Relaxed point defects in Rh2O3 (R-3c)

Each is one defect in a periodic cell, named by the atoms that it adds and removes. Nearby atoms may have rearranged, and its site needn't be the most stable one. Unless it was free, the lattice is the bulk crystal's, which may come from another functional.

O in place of one Rh atom (O49Rh31, charge -2, atomic moments summing to 0.9 μB), loosely relaxed in r2SCAN:
80
Lattice="-5.1389 -8.9009 0 -10.2778 0 0 -5.1389 -2.967 -9.2519" pbc="T T T"
Rh -15.422 -8.901 -9.022
Rh -10.258 -8.892 -9.01
Rh -12.851 -4.46 -9.005
Rh -7.724 -4.474 -9.048
O -14.393 -10.367 -8.072
O -9.165 -10.304 -8.125
O -12.06 -9.05 -8.069
O -17.202 -9.047 -8.078
O -14.649 -7.286 -8.076
O -9.497 -7.261 -8.089
O -11.818 -5.937 -8.086
O -6.683 -5.93 -8.082
O -14.594 -4.732 -8.116
O -9.515 -4.595 -8.092
O -5.621 -2.964 -8.108
O -12.086 -2.828 -8.072
O -7.014 -2.815 -8.088
Rh -12.851 -7.415 -7.142
Rh -7.7 -7.421 -7.145
Rh -10.279 -2.955 -7.14
Rh -18.056 -10.428 -6.694
Rh -12.798 -10.376 -6.658
Rh -15.42 -5.869 -6.691
Rh -10.279 -5.932 -6.711
O -16.209 -10.546 -5.758
O -11.011 -10.456 -5.79
O -8.506 -8.764 -5.774
O -13.615 -8.746 -5.759
O -16.449 -7.405 -5.765
O -11.317 -7.405 -5.764
O -13.623 -6.058 -5.772
O -8.486 -6.093 -5.768
O -11.039 -4.296 -5.77
O -5.979 -4.319 -5.782
O -13.855 -3.043 -5.817
O -8.718 -2.968 -5.761
Rh -15.422 -8.903 -4.833
Rh -10.311 -8.896 -4.826
Rh -7.696 -4.476 -4.825
Rh -12.838 -4.42 -4.84
Rh -5.142 -2.965 -4.579
Rh -12.856 -7.399 -4.387
Rh -7.717 -7.427 -4.396
Rh -10.268 -2.962 -4.392
O -6.682 -8.899 -3.459
O -14.651 -7.564 -3.453
O -6.938 -5.799 -3.455
O -4.126 -4.438 -3.502
O -12.07 -3.111 -3.463
O -6.926 -3.104 -3.493
O -9.507 -1.331 -3.454
O -4.37 -1.347 -3.509
O -11.833 -8.883 -3.447
O -9.498 -7.551 -3.444
O -12.07 -5.792 -3.449
O -9.265 -4.443 -3.444
Rh -10.277 -5.935 -2.509
Rh -5.138 -5.929 -2.529
Rh -7.707 -1.479 -2.523
Rh -2.572 -1.486 -2.548
Rh -15.423 -8.904 -2.069
Rh -10.27 -8.907 -2.095
Rh -12.861 -4.455 -2.101
Rh -7.706 -4.44 -2.095
O -8.488 -9.049 -1.157
O -11.029 -7.285 -1.154
O -13.871 -5.925 -1.155
O -11.079 -4.61 -1.155
O -5.922 -4.597 -1.154
O -8.468 -2.83 -1.151
O -3.355 -2.826 -1.169
O -11.308 -1.515 -1.163
O -6.164 -1.477 -1.154
O -13.626 -9.048 -1.131
O -5.912 -7.26 -1.145
O -8.732 -5.911 -1.148
Rh -12.843 -7.4 -0.193
Rh -7.731 -7.406 -0.206
Rh -10.258 -2.995 -0.195
Rh -5.148 -2.97 -0.219

Rh in place of one O atom (O47Rh33, charge +1, atomic moments summing to 2 μB), loosely relaxed in r2SCAN:
80
Lattice="-5.1389 -8.9009 0 -10.2778 0 0 -5.1389 -2.967 -9.2519" pbc="T T T"
Rh -15.392 -8.867 -9.05
Rh -10.294 -8.894 -9.038
Rh -7.73 -4.457 -9.047
Rh -12.846 -4.426 -9.027
O -17.202 -8.897 -8.254
O -14.4 -10.37 -8.098
O -9.233 -10.339 -8.106
O -12.089 -9.059 -8.109
O -9.507 -7.26 -8.119
O -14.633 -7.243 -8.104
O -11.819 -5.93 -8.095
O -6.675 -5.898 -8.099
O -14.661 -4.582 -8.12
O -9.514 -4.607 -8.105
O -12.027 -2.758 -8.131
O -7.028 -2.818 -8.149
Rh -12.841 -7.428 -7.165
Rh -7.703 -7.357 -7.183
Rh -10.252 -2.966 -7.172
Rh -5.19 -2.947 -7.232
Rh -17.871 -10.196 -6.803
Rh -12.861 -10.388 -6.727
Rh -15.423 -5.918 -6.721
Rh -10.265 -5.95 -6.729
O -16.137 -10.486 -5.82
O -11.081 -10.547 -5.773
O -13.613 -8.757 -5.787
O -8.479 -8.695 -5.798
O -16.439 -7.401 -5.789
O -11.3 -7.439 -5.784
O -13.619 -6.146 -5.781
O -8.477 -6.078 -5.782
O -11 -4.349 -5.761
O -5.935 -4.292 -5.785
O -8.736 -2.97 -5.786
Rh -13.731 -2.94 -5.743
Rh -15.404 -8.888 -4.843
Rh -10.285 -8.919 -4.846
Rh -12.742 -4.651 -4.789
Rh -7.724 -4.451 -4.843
Rh -12.842 -7.471 -4.386
Rh -7.704 -7.407 -4.408
Rh -10.258 -2.968 -4.403
Rh -5.219 -2.987 -4.309
O -11.818 -8.928 -3.464
O -6.682 -8.902 -3.477
O -14.649 -7.574 -3.452
O -9.495 -7.59 -3.466
O -6.953 -5.778 -3.459
O -9.268 -4.459 -3.472
O -4.098 -4.499 -3.461
O -12.039 -3.177 -3.454
O -9.515 -1.327 -3.468
O -7.048 -3.117 -3.409
O -4.388 -1.348 -3.439
O -12.062 -5.93 -3.313
Rh -10.254 -5.965 -2.521
Rh -5.158 -5.943 -2.53
Rh -7.735 -1.473 -2.515
Rh -2.569 -1.507 -2.539
Rh -15.434 -8.9 -2.088
Rh -10.281 -8.916 -2.085
Rh -12.845 -4.483 -2.059
Rh -7.74 -4.449 -2.078
O -8.491 -9.069 -1.175
O -11.018 -7.272 -1.151
O -5.932 -7.274 -1.152
O -13.907 -5.936 -1.159
O -8.711 -5.938 -1.157
O -11.021 -4.596 -1.166
O -5.938 -4.601 -1.163
O -3.345 -2.84 -1.176
O -11.318 -1.488 -1.166
O -6.181 -1.485 -1.153
O -13.628 -9.03 -1.138
O -8.491 -2.803 -1.139
Rh -12.841 -7.388 -0.264
Rh -7.73 -7.426 -0.235
Rh -10.279 -2.953 -0.23
Rh -5.153 -2.972 -0.232

Rh in place of one O atom (O47Rh33, charge +3), loosely relaxed in r2SCAN:
80
Lattice="-5.1389 -8.9009 0 -10.2778 0 0 -5.1389 -2.967 -9.2519" pbc="T T T"
Rh -15.383 -8.864 -9.066
Rh -10.295 -8.897 -9.043
Rh -12.842 -4.438 -9.033
Rh -7.715 -4.446 -9.031
O -17.173 -8.883 -8.259
O -12.02 -2.799 -8.156
O -14.399 -10.375 -8.1
O -9.265 -10.356 -8.12
O -12.075 -9.068 -8.105
O -9.503 -7.261 -8.132
O -14.63 -7.246 -8.123
O -11.816 -5.94 -8.112
O -6.676 -5.897 -8.095
O -14.637 -4.564 -8.072
O -9.505 -4.609 -8.11
O -6.96 -2.819 -8.102
Rh -12.836 -7.437 -7.19
Rh -7.701 -7.366 -7.191
Rh -10.259 -2.975 -7.18
Rh -5.101 -2.936 -7.115
Rh -17.923 -10.23 -6.917
Rh -12.855 -10.39 -6.719
Rh -10.265 -5.954 -6.745
Rh -15.427 -5.925 -6.732
O -13.638 -6.148 -5.859
O -16.178 -10.491 -5.848
O -13.615 -8.744 -5.783
O -8.494 -8.729 -5.815
O -16.448 -7.409 -5.801
O -11.302 -7.434 -5.799
O -8.484 -6.087 -5.788
O -11.027 -4.367 -5.783
O -5.916 -4.303 -5.792
O -8.741 -2.977 -5.797
O -11.098 -10.548 -5.75
Rh -13.54 -2.683 -5.343
Rh -15.412 -8.897 -4.857
Rh -12.803 -4.712 -4.852
Rh -7.727 -4.46 -4.854
Rh -10.301 -8.917 -4.844
Rh -12.836 -7.427 -4.392
Rh -7.709 -7.421 -4.419
Rh -10.277 -2.977 -4.427
Rh -5.271 -3.024 -4.322
O -11.839 -8.908 -3.474
O -6.686 -8.906 -3.482
O -14.652 -7.571 -3.467
O -9.499 -7.584 -3.467
O -6.956 -5.792 -3.466
O -9.274 -4.459 -3.492
O -4.126 -4.528 -3.473
O -9.521 -1.336 -3.484
O -12.049 -3.168 -3.443
O -7.07 -3.122 -3.394
O -4.422 -1.349 -3.422
O -12.033 -5.886 -3.324
Rh -5.168 -5.955 -2.527
Rh -10.246 -5.949 -2.525
Rh -7.743 -1.469 -2.515
Rh -2.574 -1.496 -2.52
Rh -15.435 -8.9 -2.096
Rh -10.289 -8.908 -2.078
Rh -12.847 -4.478 -2.068
Rh -7.75 -4.462 -2.082
O -8.495 -9.065 -1.167
O -11.025 -7.264 -1.152
O -5.929 -7.287 -1.151
O -13.893 -5.941 -1.161
O -11.019 -4.573 -1.17
O -5.945 -4.605 -1.168
O -3.342 -2.836 -1.171
O -11.314 -1.474 -1.163
O -6.183 -1.489 -1.16
O -13.632 -9.019 -1.146
O -8.697 -5.962 -1.143
O -8.492 -2.809 -1.138
Rh -12.839 -7.39 -0.257
Rh -7.711 -7.445 -0.22
Rh -5.148 -2.974 -0.241
Rh -10.277 -2.939 -0.228

Rh in place of one O atom (O47Rh33, charge -1), loosely relaxed in r2SCAN:
80
Lattice="-5.1389 -8.9009 0 -10.2778 0 0 -5.1389 -2.967 -9.2519" pbc="T T T"
Rh -15.38 -8.867 -9.072
Rh -10.288 -8.909 -9.053
Rh -7.732 -4.462 -9.062
Rh -12.839 -4.428 -9.04
O -17.192 -8.889 -8.296
O -12.012 -2.758 -8.158
O -7.053 -2.821 -8.158
O -14.405 -10.374 -8.117
O -9.219 -10.348 -8.117
O -12.084 -9.064 -8.123
O -9.5 -7.274 -8.135
O -14.624 -7.249 -8.115
O -11.815 -5.935 -8.105
O -6.673 -5.898 -8.111
O -14.657 -4.585 -8.137
O -9.511 -4.616 -8.117
Rh -5.191 -2.952 -7.251
Rh -12.837 -7.432 -7.168
Rh -7.695 -7.368 -7.203
Rh -10.249 -2.972 -7.184
Rh -17.843 -10.192 -6.822
Rh -12.866 -10.395 -6.743
Rh -10.259 -5.961 -6.74
Rh -15.414 -5.913 -6.731
O -11.087 -10.56 -5.796
O -16.124 -10.488 -5.835
O -13.607 -8.763 -5.799
O -8.465 -8.706 -5.814
O -11.291 -7.454 -5.794
O -16.429 -7.404 -5.804
O -13.609 -6.152 -5.782
O -8.471 -6.093 -5.798
O -10.988 -4.367 -5.768
O -5.946 -4.296 -5.801
Rh -13.703 -2.969 -5.787
O -8.734 -2.979 -5.799
Rh -15.396 -8.894 -4.858
Rh -10.274 -8.944 -4.865
Rh -7.727 -4.461 -4.855
Rh -12.71 -4.667 -4.783
Rh -12.836 -7.485 -4.393
Rh -7.699 -7.42 -4.427
Rh -10.254 -2.98 -4.417
Rh -5.197 -2.998 -4.345
O -11.813 -8.951 -3.482
O -6.677 -8.915 -3.491
O -14.643 -7.581 -3.461
O -9.486 -7.605 -3.482
O -6.946 -5.788 -3.474
O -9.269 -4.474 -3.481
O -4.081 -4.506 -3.482
O -4.378 -1.367 -3.458
O -9.51 -1.337 -3.482
O -12.019 -3.195 -3.446
O -7.055 -3.132 -3.44
O -12.051 -5.967 -3.298
Rh -2.56 -1.526 -2.556
Rh -10.24 -5.986 -2.524
Rh -5.149 -5.945 -2.544
Rh -7.732 -1.49 -2.532
Rh -15.428 -8.91 -2.1
Rh -10.273 -8.936 -2.109
Rh -12.833 -4.503 -2.069
Rh -7.733 -4.451 -2.099
O -8.489 -9.078 -1.193
O -13.619 -9.037 -1.154
O -11.002 -7.288 -1.165
O -5.931 -7.287 -1.166
O -13.904 -5.948 -1.174
O -8.691 -5.943 -1.17
O -11.007 -4.604 -1.181
O -5.933 -4.604 -1.179
O -3.337 -2.856 -1.191
O -8.488 -2.813 -1.151
O -11.311 -1.495 -1.173
O -6.174 -1.499 -1.172
Rh -12.829 -7.389 -0.279
Rh -7.731 -7.438 -0.244
Rh -10.272 -2.958 -0.236
Rh -5.147 -2.982 -0.246

Rh in place of one O atom (O47Rh33, charge +2, atomic moments summing to 1 μB), loosely relaxed in r2SCAN:
80
Lattice="-5.1389 -8.9009 0 -10.2778 0 0 -5.1389 -2.967 -9.2519" pbc="T T T"
Rh -15.381 -8.863 -9.069
Rh -10.295 -8.897 -9.043
Rh -12.842 -4.435 -9.028
Rh -7.717 -4.448 -9.029
O -17.176 -8.882 -8.266
O -12.02 -2.784 -8.161
O -14.399 -10.375 -8.104
O -9.26 -10.357 -8.123
O -12.078 -9.066 -8.104
O -9.505 -7.26 -8.131
O -14.63 -7.244 -8.117
O -11.815 -5.938 -8.107
O -6.67 -5.895 -8.095
O -14.638 -4.567 -8.076
O -9.509 -4.61 -8.108
O -6.966 -2.821 -8.105
Rh -12.839 -7.433 -7.18
Rh -7.7 -7.362 -7.194
Rh -10.26 -2.973 -7.181
Rh -5.109 -2.934 -7.119
Rh -17.921 -10.221 -6.911
Rh -12.859 -10.392 -6.725
Rh -10.266 -5.954 -6.739
Rh -15.42 -5.921 -6.726
O -16.178 -10.491 -5.848
O -11.102 -10.546 -5.754
O -13.62 -8.753 -5.787
O -8.498 -8.719 -5.824
O -16.447 -7.408 -5.802
O -11.304 -7.437 -5.793
O -13.631 -6.147 -5.821
O -8.48 -6.088 -5.79
O -11.022 -4.361 -5.78
O -5.918 -4.301 -5.788
O -8.742 -2.977 -5.797
Rh -13.552 -2.671 -5.359
Rh -15.416 -8.898 -4.857
Rh -10.303 -8.918 -4.843
Rh -12.788 -4.68 -4.833
Rh -7.732 -4.459 -4.85
Rh -12.844 -7.45 -4.395
Rh -7.71 -7.42 -4.422
Rh -10.27 -2.979 -4.423
Rh -5.267 -3.02 -4.327
O -11.832 -8.914 -3.467
O -6.689 -8.907 -3.482
O -14.654 -7.575 -3.467
O -9.498 -7.588 -3.47
O -6.957 -5.792 -3.467
O -9.277 -4.466 -3.486
O -4.122 -4.52 -3.472
O -9.523 -1.336 -3.483
O -12.04 -3.17 -3.438
O -7.071 -3.126 -3.409
O -4.416 -1.351 -3.424
O -12.043 -5.903 -3.327
Rh -10.25 -5.964 -2.518
Rh -5.167 -5.953 -2.53
Rh -7.741 -1.474 -2.52
Rh -2.573 -1.499 -2.518
Rh -15.434 -8.902 -2.097
Rh -10.284 -8.912 -2.082
Rh -12.844 -4.483 -2.07
Rh -7.744 -4.457 -2.082
O -8.492 -9.068 -1.163
O -11.023 -7.27 -1.153
O -5.928 -7.285 -1.153
O -8.698 -5.96 -1.155
O -13.898 -5.939 -1.165
O -11.017 -4.577 -1.171
O -5.942 -4.606 -1.167
O -3.341 -2.839 -1.169
O -11.315 -1.474 -1.159
O -6.186 -1.488 -1.163
O -13.63 -9.028 -1.147
O -8.491 -2.806 -1.142
Rh -12.839 -7.39 -0.271
Rh -7.71 -7.441 -0.222
Rh -5.15 -2.972 -0.241
Rh -10.275 -2.938 -0.226

Rh in place of one O atom (O47Rh33, charge +4, atomic moments summing to 1 μB), loosely relaxed in r2SCAN:
80
Lattice="-5.1389 -8.9009 0 -10.2778 0 0 -5.1389 -2.967 -9.2519" pbc="T T T"
Rh -15.385 -8.894 -9.058
Rh -12.834 -4.461 -9.103
Rh -10.301 -8.886 -9.044
Rh -7.729 -4.464 -9.048
O -17.176 -8.953 -8.251
O -14.697 -4.589 -8.158
O -11.997 -2.804 -8.198
O -7.034 -2.82 -8.166
O -14.398 -10.371 -8.085
O -9.258 -10.311 -8.089
O -12.089 -9.042 -8.105
O -14.634 -7.262 -8.11
O -9.51 -7.267 -8.107
O -11.822 -5.94 -8.108
O -6.688 -5.933 -8.106
O -9.511 -4.605 -8.091
Rh -12.846 -7.419 -7.154
Rh -7.697 -7.409 -7.179
Rh -10.252 -2.958 -7.158
Rh -5.237 -2.896 -7.21
Rh -12.855 -10.38 -6.719
Rh -17.935 -10.158 -6.719
Rh -15.444 -5.935 -6.732
Rh -10.277 -5.948 -6.721
Rh -13.385 -3.473 -6.499
O -16.162 -10.488 -5.794
O -11.048 -10.534 -5.783
O -13.614 -8.754 -5.785
O -16.441 -7.413 -5.778
O -11.306 -7.437 -5.778
O -8.483 -6.1 -5.789
O -5.957 -4.306 -5.831
O -8.739 -2.966 -5.783
O -8.495 -8.706 -5.732
O -13.639 -6.108 -5.731
O -11.055 -4.346 -5.733
Rh -7.719 -4.458 -4.864
Rh -15.401 -8.891 -4.837
Rh -10.279 -8.921 -4.843
Rh -12.815 -4.559 -4.646
Rh -5.106 -3.024 -4.482
Rh -12.836 -7.469 -4.384
Rh -7.694 -7.409 -4.385
Rh -10.261 -2.959 -4.403
O -11.81 -8.94 -3.482
O -6.67 -8.9 -3.463
O -9.489 -7.593 -3.458
O -6.926 -5.778 -3.481
O -9.252 -4.46 -3.482
O -4.149 -4.465 -3.453
O -6.937 -3.105 -3.501
O -4.349 -1.38 -3.513
O -9.499 -1.329 -3.473
O -14.639 -7.581 -3.448
O -12.024 -3.131 -3.426
O -12.039 -5.935 -3.347
Rh -7.706 -1.494 -2.556
Rh -10.245 -5.973 -2.524
Rh -5.15 -5.95 -2.532
Rh -2.561 -1.495 -2.546
Rh -15.423 -8.908 -2.085
Rh -10.268 -8.941 -2.107
Rh -12.84 -4.479 -2.056
Rh -7.699 -4.442 -2.117
O -8.488 -9.069 -1.174
O -13.613 -9.038 -1.167
O -11.019 -7.302 -1.165
O -5.93 -7.277 -1.153
O -13.888 -5.94 -1.164
O -8.7 -5.921 -1.189
O -11.029 -4.612 -1.18
O -5.923 -4.597 -1.171
O -8.497 -2.827 -1.178
O -3.339 -2.846 -1.173
O -11.322 -1.494 -1.164
O -6.155 -1.521 -1.184
Rh -12.843 -7.398 -0.255
Rh -7.733 -7.416 -0.237
Rh -10.285 -2.98 -0.249
Rh -5.139 -2.982 -0.23

One interstitial H atom (HO48Rh32, charge +1), loosely relaxed in r2SCAN:
81
Lattice="-5.1389 -8.9009 0 -10.2778 0 0 -5.1389 -2.967 -9.2519" pbc="T T T"
Rh -10.285 -8.867 -9.107
Rh -15.392 -8.903 -9.023
Rh -7.703 -4.468 -9.023
Rh -12.843 -4.442 -9.022
O -14.373 -10.396 -8.097
O -17.195 -9.058 -8.086
O -12.065 -9.046 -8.118
O -14.626 -7.276 -8.102
O -9.49 -7.273 -8.114
O -6.67 -5.951 -8.089
O -11.812 -5.936 -8.098
O -14.643 -4.61 -8.076
O -9.502 -4.62 -8.099
O -12.063 -2.807 -8.108
O -6.951 -2.849 -8.061
O -9.473 -10.204 -7.761
Rh -12.835 -7.426 -7.163
Rh -7.692 -7.431 -7.155
Rh -10.262 -2.989 -7.171
Rh -5.192 -3.031 -7.071
H -9.866 -9.671 -7.019
Rh -17.942 -10.408 -6.703
Rh -12.866 -10.398 -6.712
Rh -15.404 -5.972 -6.711
Rh -10.271 -5.951 -6.723
O -16.161 -10.555 -5.802
O -13.615 -8.759 -5.787
O -8.454 -8.777 -5.758
O -16.439 -7.441 -5.779
O -11.294 -7.438 -5.781
O -13.606 -6.105 -5.778
O -8.477 -6.104 -5.778
O -11.038 -4.318 -5.789
O -13.871 -2.984 -5.76
O -8.733 -2.991 -5.786
O -11.096 -10.578 -5.722
O -5.894 -4.375 -5.74
Rh -15.41 -8.919 -4.852
Rh -10.275 -8.921 -4.82
Rh -12.834 -4.467 -4.849
Rh -7.708 -4.474 -4.839
Rh -12.837 -7.429 -4.407
Rh -7.699 -7.43 -4.396
Rh -10.27 -2.982 -4.407
Rh -5.134 -2.996 -4.356
O -11.815 -8.908 -3.459
O -6.669 -8.916 -3.468
O -14.639 -7.586 -3.483
O -9.496 -7.584 -3.462
O -12.06 -5.795 -3.471
O -6.939 -5.797 -3.469
O -9.248 -4.459 -3.46
O -4.083 -4.466 -3.469
O -12.063 -3.124 -3.472
O -6.94 -3.137 -3.451
O -9.496 -1.348 -3.471
O -4.364 -1.351 -3.45
Rh -5.128 -5.948 -2.575
Rh -10.271 -5.946 -2.532
Rh -7.704 -1.495 -2.526
Rh -2.556 -1.495 -2.527
Rh -15.41 -8.911 -2.098
Rh -10.276 -8.918 -2.078
Rh -12.832 -4.455 -2.095
Rh -7.707 -4.464 -2.084
O -13.607 -9.04 -1.155
O -5.914 -7.272 -1.181
O -8.726 -5.955 -1.152
O -13.858 -5.941 -1.185
O -11.035 -4.61 -1.152
O -5.883 -4.594 -1.203
O -3.328 -2.828 -1.159
O -8.476 -9.071 -1.145
O -11.023 -7.291 -1.138
O -8.471 -2.822 -1.147
O -11.297 -1.493 -1.15
O -6.168 -1.489 -1.15
Rh -12.808 -7.388 -0.257
Rh -7.7 -7.436 -0.219
Rh -10.268 -2.974 -0.216
Rh -5.133 -2.968 -0.229

One interstitial H atom (HO48Rh32, charge -1), loosely relaxed in r2SCAN:
81
Lattice="-5.1389 -8.9009 0 -10.2778 0 0 -5.1389 -2.967 -9.2519" pbc="T T T"
Rh -15.423 -8.909 -9.064
Rh -12.853 -4.461 -9.057
Rh -7.712 -4.462 -9.054
Rh -10.285 -8.937 -9.008
O -14.399 -10.376 -8.121
O -9.237 -10.408 -8.12
O -17.215 -9.062 -8.123
O -12.089 -9.065 -8.105
O -14.649 -7.282 -8.125
O -9.515 -7.3 -8.114
O -6.692 -5.95 -8.127
O -11.829 -5.934 -8.104
O -14.654 -4.621 -8.13
O -9.5 -4.617 -8.116
O -12.069 -2.835 -8.122
O -6.954 -2.831 -8.126
Rh -12.857 -7.422 -7.176
Rh -7.711 -7.437 -7.184
Rh -10.268 -2.983 -7.188
Rh -5.144 -2.985 -7.222
Rh -17.986 -10.398 -6.748
Rh -12.859 -10.392 -6.744
Rh -15.429 -5.951 -6.749
Rh -10.272 -5.946 -6.728
O -11.039 -10.524 -5.857
O -16.189 -10.542 -5.804
O -13.626 -8.757 -5.802
O -8.484 -8.768 -5.812
O -16.45 -7.433 -5.803
O -11.316 -7.416 -5.803
O -13.642 -6.078 -5.799
O -8.48 -6.104 -5.8
O -11.016 -4.316 -5.825
O -5.928 -4.311 -5.826
O -13.884 -2.979 -5.832
O -8.729 -2.987 -5.809
Rh -15.423 -8.912 -4.868
Rh -10.288 -8.901 -4.883
Rh -7.713 -4.471 -4.87
Rh -12.857 -4.429 -4.915
Rh -5.166 -2.928 -4.5
Rh -12.865 -7.405 -4.422
Rh -7.719 -7.435 -4.426
Rh -10.276 -2.978 -4.434
O -11.833 -8.901 -3.5
O -6.691 -8.92 -3.49
O -14.662 -7.571 -3.474
O -9.52 -7.582 -3.502
O -12.084 -5.775 -3.512
O -6.97 -5.819 -3.46
O -9.263 -4.464 -3.504
O -12.088 -3.124 -3.507
O -6.944 -3.11 -3.514
O -9.501 -1.347 -3.507
O -4.37 -1.335 -3.513
O -4.407 -4.236 -3.116
Rh -10.288 -5.956 -2.571
Rh -7.712 -1.492 -2.562
Rh -2.57 -1.5 -2.56
Rh -5.216 -5.994 -2.463
H -4.81 -3.722 -2.365
Rh -15.418 -8.942 -2.117
Rh -10.288 -8.912 -2.125
Rh -12.828 -4.466 -2.117
Rh -7.749 -4.461 -2.114
O -13.623 -9.07 -1.179
O -8.496 -9.062 -1.176
O -11.058 -7.285 -1.187
O -8.748 -5.957 -1.188
O -13.884 -5.95 -1.163
O -11.047 -4.617 -1.205
O -8.493 -2.827 -1.186
O -3.33 -2.838 -1.161
O -11.308 -1.511 -1.188
O -6.165 -1.5 -1.178
O -5.912 -7.358 -1.143
O -5.989 -4.648 -1.106
Rh -10.287 -2.988 -0.253
Rh -12.849 -7.438 -0.245
Rh -7.724 -7.438 -0.24
Rh -5.15 -2.988 -0.219

One interstitial H atom (HO48Rh32, atomic moments summing to 1 μB), loosely relaxed in r2SCAN:
81
Lattice="-5.1389 -8.9009 0 -10.2778 0 0 -5.1389 -2.967 -9.2519" pbc="T T T"
Rh -15.424 -8.909 -9.066
Rh -12.853 -4.462 -9.054
Rh -7.712 -4.46 -9.055
Rh -10.284 -8.939 -9.007
O -14.393 -10.371 -8.129
O -9.236 -10.407 -8.119
O -17.214 -9.065 -8.123
O -12.089 -9.069 -8.107
O -14.651 -7.282 -8.127
O -9.516 -7.301 -8.11
O -11.825 -5.935 -8.103
O -6.691 -5.949 -8.128
O -14.656 -4.623 -8.13
O -9.497 -4.62 -8.12
O -12.065 -2.835 -8.119
O -6.954 -2.827 -8.126
Rh -12.857 -7.423 -7.179
Rh -7.709 -7.436 -7.185
Rh -10.257 -2.981 -7.19
Rh -5.144 -2.983 -7.22
Rh -17.986 -10.401 -6.744
Rh -12.86 -10.392 -6.744
Rh -15.432 -5.953 -6.749
Rh -10.268 -5.947 -6.73
O -11.041 -10.527 -5.856
O -16.184 -10.548 -5.809
O -13.627 -8.758 -5.802
O -8.483 -8.767 -5.812
O -16.453 -7.435 -5.804
O -11.322 -7.414 -5.799
O -13.644 -6.09 -5.812
O -8.478 -6.105 -5.801
O -10.988 -4.308 -5.839
O -5.929 -4.309 -5.826
O -13.894 -2.976 -5.831
O -8.729 -2.985 -5.804
Rh -15.423 -8.915 -4.87
Rh -10.289 -8.899 -4.883
Rh -7.713 -4.47 -4.869
Rh -12.868 -4.434 -4.92
Rh -5.171 -2.927 -4.493
Rh -12.866 -7.406 -4.423
Rh -7.72 -7.436 -4.426
Rh -10.279 -2.983 -4.434
O -11.83 -8.901 -3.498
O -6.687 -8.92 -3.492
O -14.664 -7.572 -3.477
O -9.521 -7.585 -3.501
O -12.092 -5.773 -3.509
O -6.97 -5.818 -3.459
O -9.258 -4.466 -3.502
O -12.088 -3.126 -3.502
O -6.951 -3.111 -3.512
O -9.507 -1.347 -3.5
O -4.369 -1.334 -3.511
O -4.398 -4.229 -3.11
Rh -10.291 -5.955 -2.575
Rh -7.715 -1.49 -2.562
Rh -2.567 -1.498 -2.559
Rh -5.213 -5.989 -2.466
H -4.803 -3.715 -2.362
Rh -15.42 -8.94 -2.117
Rh -10.29 -8.915 -2.122
Rh -12.832 -4.467 -2.111
Rh -7.751 -4.465 -2.112
O -13.625 -9.071 -1.177
O -8.494 -9.063 -1.179
O -11.058 -7.284 -1.189
O -13.888 -5.952 -1.16
O -8.752 -5.957 -1.19
O -11.049 -4.618 -1.212
O -8.493 -2.826 -1.186
O -3.33 -2.834 -1.157
O -11.313 -1.508 -1.185
O -6.17 -1.503 -1.177
O -5.908 -7.35 -1.145
O -5.988 -4.65 -1.107
Rh -10.289 -2.986 -0.254
Rh -12.847 -7.439 -0.245
Rh -7.721 -7.435 -0.244
Rh -5.151 -2.991 -0.216
